Relaxed point defects in InAsS4 (I-4)

Each is one defect in a periodic cell, named by the atoms that it adds and removes. Nearby atoms may have rearranged, and its site needn't be the most stable one. Unless it was free, the lattice is the bulk crystal's, which may come from another functional.

P in place of one S atom (As8In8PS31, charge -1), loosely relaxed in r2SCAN+rVV10:
48
Lattice="-11.4067 0 0 0 -11.4067 0 -5.7033 -5.7033 9.3296" pbc="T T T"
In -5.719 -11.451 0.096
S -1.433 -9.654 0.986
S -9.903 -7.44 0.992
S -1.408 -3.992 1.133
S -4.377 -7.419 1.202
S -7.107 -4.029 1.231
S -7.162 -9.839 1.336
S -4.272 -1.681 1.28
S -10.015 -1.614 1.273
As -11.421 -8.448 2.164
As -5.728 -8.594 2.422
As -11.435 -2.862 2.356
As -5.684 -2.89 2.412
S -12.679 -6.907 3.026
S -6.884 -12.881 3.549
S -10.229 -4.282 3.49
S -12.612 -12.896 3.573
P -10.536 -10.005 3.626
S -4.434 -9.943 3.554
S -6.915 -7.205 3.592
S -4.502 -4.295 3.573
In -13.971 -8.491 4.404
In -8.585 -14.271 4.69
In -8.665 -8.626 4.681
In -14.316 -14.232 4.836
S -12.054 -9.929 5.117
S -9.975 -12.541 5.814
S -4.087 -7.069 5.792
S -7.154 -10.181 5.946
S -10.029 -6.892 5.881
S -12.825 -4.554 5.87
S -7.189 -4.523 5.907
S -4.314 -12.598 5.979
As -14.215 -11.183 6.862
As -8.57 -11.393 7.042
As -14.2 -5.803 6.99
As -8.617 -5.727 7.024
S -15.448 -15.818 8.097
S -13.172 -12.733 8.128
S -9.79 -15.727 8.212
S -7.463 -12.826 8.237
S -9.785 -10.017 8.209
S -15.514 -9.932 8.175
S -13.046 -7.183 8.219
S -7.419 -7.155 8.151
In -11.489 -11.458 9.322
In -5.67 -11.41 9.262
In -5.749 -5.749 9.327

P in place of one S atom (As8In8PS31, charge +1), loosely relaxed in r2SCAN+rVV10:
48
Lattice="-11.4067 0 0 0 -11.4067 0 -5.7033 -5.7033 9.3296" pbc="T T T"
In -5.653 -5.657 0.038
In -11.351 -5.635 0.143
S -1.705 -9.622 0.85
S -7.058 -9.774 1.055
S -1.164 -3.601 1.104
S -10.078 -7.525 1.182
S -4.248 -7.366 1.181
S -7.093 -3.983 1.197
S -4.228 -1.678 1.225
S -10.014 -11.831 1.877
As -11.626 -8.722 2.157
As -5.667 -8.604 2.257
As -5.64 -2.867 2.372
As -11.369 -2.532 2.57
P -10.569 -10.458 3.352
S -4.515 -10.036 3.428
S -6.962 -7.288 3.395
S -10.072 -4.03 3.425
S -12.55 -7.303 3.513
S -4.475 -4.342 3.467
S -6.731 -12.853 3.615
S -12.721 -12.798 3.796
In -8.619 -8.892 4.332
In -2.922 -8.627 4.677
In -8.412 -14.206 4.844
In -14.331 -2.985 4.833
S -9.93 -7.08 5.583
S -7.111 -10.227 5.804
S -4.313 -6.92 5.807
S -12.804 -4.677 5.814
S -9.919 -12.559 5.921
S -4.235 -12.537 5.875
S -12.82 -10.145 5.937
S -7.091 -4.629 5.861
As -8.561 -5.925 6.828
As -8.513 -11.309 7.046
As -14.245 -5.823 6.969
As -14.205 -11.405 7.057
S -9.814 -15.927 7.929
S -15.344 -15.683 8.058
S -7.319 -7.223 8.099
S -13.027 -12.809 8.212
S -15.423 -9.997 8.202
S -9.698 -9.905 8.201
S -7.381 -12.685 8.287
S -13.207 -7.234 8.252
In -5.883 -16.841 9.004
In -11.411 -5.855 9.289

P in place of one S atom (As8In8PS31, atomic moments summing to 0.7 μB), loosely relaxed in r2SCAN+rVV10:
48
Lattice="-11.4067 0 0 0 -11.4067 0 -5.7033 -5.7033 9.3296" pbc="T T T"
In -0.042 -5.741 0.002
In -5.75 -0.112 0.02
S -1.637 -9.518 0.959
S -7.073 -9.727 1.148
S -10.05 -7.454 1.155
S -4.253 -7.334 1.161
S -1.372 -4.068 1.221
S -7.112 -4.025 1.161
S -4.277 -1.694 1.229
S -9.797 -11.484 1.925
As -11.564 -8.574 2.248
As -11.273 -2.786 2.246
As -5.652 -8.541 2.296
As -5.673 -2.912 2.362
P -10.492 -10.284 3.44
S -4.485 -9.982 3.436
S -12.604 -12.926 3.482
S -6.899 -7.194 3.457
S -4.495 -4.352 3.479
S -10.217 -4.281 3.508
S -6.826 -12.943 3.587
S -12.534 -7.17 3.588
In -8.571 -8.762 4.435
In -2.876 -8.573 4.684
In -14.202 -2.95 4.653
In -8.551 -2.947 4.723
S -9.95 -12.545 5.745
S -4.204 -12.598 5.781
S -7.1 -10.233 5.815
S -9.873 -7.078 5.827
S -4.31 -6.916 5.823
S -12.803 -4.66 5.821
S -12.83 -10.178 5.905
S -7.112 -4.582 5.933
As -8.538 -11.386 6.95
As -14.24 -11.437 6.993
As -8.497 -5.869 7.006
As -14.292 -5.739 6.977
S -15.441 -15.599 7.968
S -9.79 -15.878 8.08
S -7.434 -12.832 8.131
S -15.489 -10.051 8.126
S -9.727 -9.976 8.105
S -13.056 -12.83 8.167
S -7.229 -7.151 8.28
S -13.286 -7.146 8.31
In -5.766 -16.806 9.27
In -11.382 -11.382 9.3

P in place of one In atom (As8In7PS32, charge +2), loosely relaxed in r2SCAN+rVV10:
48
Lattice="-11.4067 0 0 0 -11.4067 0 -5.7033 -5.7033 9.3296" pbc="T T T"
In -11.404 -5.719 0.029
S -1.185 -10.058 1.026
S -10.254 -1.374 1.009
S -7.17 -9.739 1.096
S -9.896 -7.415 1.139
S -7.076 -3.962 1.127
S -1.5 -4.02 1.142
S -4.225 -1.616 1.144
S -4.312 -7.391 1.172
As -11.233 -8.615 2.301
As -5.743 -8.587 2.275
As -11.56 -2.828 2.313
As -5.649 -2.804 2.284
S -12.766 -7.335 3.105
S -10.044 -4.118 3.138
S -6.816 -12.78 3.441
S -4.595 -10.036 3.424
S -6.884 -7.16 3.471
S -4.516 -4.249 3.467
S -12.563 -12.871 3.643
S -10.227 -9.975 3.636
In -8.521 -14.152 4.592
In -2.881 -8.679 4.582
In -2.966 -14.227 4.744
In -8.445 -8.584 4.74
S -4.257 -6.868 5.67
S -7.146 -4.531 5.7
S -9.935 -12.544 5.817
S -4.322 -12.481 5.858
S -12.844 -10.199 5.879
S -7.051 -10.237 5.939
S -9.83 -7.056 6.171
S -13.028 -4.344 6.223
As -14.283 -11.36 7.04
As -8.5 -11.434 7.037
As -14.309 -5.877 7.017
As -8.529 -5.551 7.002
S -9.72 -15.617 8.174
S -7.336 -12.871 8.183
S -13.104 -12.797 8.159
S -15.45 -9.956 8.231
S -9.692 -10.026 8.179
S -13.113 -7.206 8.202
S -15.787 -15.964 8.304
S -7.103 -6.881 8.301
In -11.408 -11.406 9.326
In -11.412 -5.702 9.309
P -5.733 -5.722 9.328
